Relaxed surfaces of TiCuGe (I4/mmm)

Miller indices refer to the conventional cell with roughly a = 3.6 Å, c = 13.1 Å. A slab's termination, or an adsorbate's site, needn't be the most stable one. Unless it was free, the lattice is the bulk crystal's, which may come from another functional.

A (112) slab with OH added as an adsorbate (16 Cu, 16 Ge, 1 H, 1 O and 16 Ti atoms), relaxed in r2SCAN with the first 24 atoms held:
50
Lattice="5.1392 7.0509 0 -5.1392 7.0509 0 0 0 22.9971" pbc="T T F"
Ge 0 0.687 5.994
Ge 0 7.738 5.994
Ti -2.57 8.168 6.519
Ti 2.57 8.168 6.519
Cu -3.91 5.687 6.741
Cu -1.23 5.687 6.741
Cu 1.23 5.687 6.741
Cu 3.91 5.687 6.741
Ge -2.57 3.637 6.903
Ge 2.57 3.637 6.903
Ti 0 3.003 7.121
Ti 0 10.053 7.121
Ti 0 0.227 8.648
Ge -2.57 6.774 8.599
Ge 2.57 6.774 8.599
Ti 0 7.278 8.648
Cu -1.295 4.671 9.032
Cu 1.295 4.671 9.032
Cu -1.295 11.722 9.032
Cu 1.295 11.722 9.032
Ti -2.57 9.257 9.358
Ti 2.57 9.257 9.358
Ge 0 2.614 9.646
Ge 0 9.665 9.646
Ge 0 5.87 10.857
Ge -0.002 12.92 10.855
Ti -2.571 6.273 11.121
Ti 2.57 6.268 11.127
Cu -1.295 3.82 11.459
Cu 1.304 3.788 11.454
Cu -1.305 10.838 11.454
Cu 1.292 10.871 11.46
Ti 0 1.208 11.845
Ti -0.003 8.261 11.846
Ge 2.568 8.765 11.886
Ge -2.572 8.708 11.98
Ti 0.014 5.466 13.374
Ti -0.018 12.519 13.371
Ge 2.568 4.82 13.581
Ge -2.572 4.892 13.572
Cu -1.254 2.822 13.756
Cu 1.207 2.787 13.759
Cu -1.214 9.836 13.758
Cu 1.244 9.87 13.757
Ti 2.561 7.351 13.939
Ge -0.101 0.742 14.446
Ti -2.582 7.393 14.358
Ge 0.082 7.786 14.449
O -2.633 7.536 16.15
H -3.19 7.741 16.9

A (112) slab with OH added as an adsorbate (16 Cu, 16 Ge, 1 H, 1 O and 16 Ti atoms), relaxed in r2SCAN with the first 24 atoms held:
50
Lattice="5.1392 7.0509 0 -5.1392 7.0509 0 0 0 22.9971" pbc="T T F"
Ge 0 0.687 5.994
Ge 0 7.738 5.994
Ti -2.57 8.168 6.519
Ti 2.57 8.168 6.519
Cu -3.91 5.687 6.741
Cu -1.23 5.687 6.741
Cu 1.23 5.687 6.741
Cu 3.91 5.687 6.741
Ge -2.57 3.637 6.903
Ge 2.57 3.637 6.903
Ti 0 3.003 7.121
Ti 0 10.053 7.121
Ti 0 0.227 8.648
Ge -2.57 6.774 8.599
Ge 2.57 6.774 8.599
Ti 0 7.278 8.648
Cu -1.295 4.671 9.032
Cu 1.295 4.671 9.032
Cu -1.295 11.722 9.032
Cu 1.295 11.722 9.032
Ti -2.57 9.257 9.358
Ti 2.57 9.257 9.358
Ge 0 2.614 9.646
Ge 0 9.665 9.646
Ge 0.005 12.918 10.829
Ge -0.002 5.848 10.901
Ti -2.57 6.285 11.135
Ti 2.571 6.269 11.119
Cu -1.291 10.847 11.433
Cu 1.299 10.854 11.444
Cu -1.29 3.804 11.494
Cu 1.27 3.796 11.526
Ti -0.001 1.188 11.843
Ti -0.013 8.247 11.853
Ge 2.558 8.738 11.876
Ge -2.585 8.768 11.914
Ti 0.016 12.498 13.33
Ge -2.604 4.826 13.547
Ge 2.651 4.841 13.47
Ti 0.007 5.366 13.591
Cu -1.299 2.702 13.757
Cu -1.231 9.83 13.754
Cu 1.225 9.826 13.753
Cu 1.232 2.761 13.897
Ti -2.575 7.343 13.967
Ti 2.568 7.344 13.959
Ge -0.01 0.672 14.504
Ge -0.003 7.79 14.503
O 0.222 4.202 15.121
H -0.434 3.977 15.789

A (112) slab (16 Cu, 16 Ge and 16 Ti atoms), relaxed in r2SCAN with the first 24 atoms held:
48
Lattice="5.1392 7.0509 0 -5.1392 7.0509 0 0 0 22.9971" pbc="T T F"
Ge 0 0.687 5.994
Ge 0 7.738 5.994
Ti -2.57 8.168 6.519
Ti 2.57 8.168 6.519
Cu -3.91 5.687 6.741
Cu -1.23 5.687 6.741
Cu 1.23 5.687 6.741
Cu 3.91 5.687 6.741
Ge -2.57 3.637 6.903
Ge 2.57 3.637 6.903
Ti 0 3.003 7.121
Ti 0 10.053 7.121
Ti 0 0.227 8.648
Ge -2.57 6.774 8.599
Ge 2.57 6.774 8.599
Ti 0 7.278 8.648
Cu -1.295 4.671 9.032
Cu 1.295 4.671 9.032
Cu -1.295 11.722 9.032
Cu 1.295 11.722 9.032
Ti -2.57 9.257 9.358
Ti 2.57 9.257 9.358
Ge 0 2.614 9.646
Ge 0 9.665 9.646
Ge 0 5.871 10.851
Ge 0 12.922 10.851
Ti -2.57 6.285 11.14
Ti 2.569 6.283 11.142
Cu -1.295 3.817 11.464
Cu 1.293 3.816 11.464
Cu -1.294 10.867 11.464
Cu 1.294 10.867 11.464
Ti 0 1.207 11.851
Ti 0 8.258 11.851
Ge -2.57 8.768 11.898
Ge 2.57 8.766 11.897
Ti -0.001 5.488 13.376
Ti 0 12.539 13.376
Ge -2.57 4.852 13.594
Ge 2.569 4.853 13.597
Cu -1.229 2.803 13.756
Cu 1.23 2.803 13.758
Cu -1.229 9.855 13.758
Cu 1.231 9.853 13.757
Ti -2.569 7.372 13.973
Ti 2.57 7.372 13.975
Ge 0 0.755 14.504
Ge 0 7.805 14.504
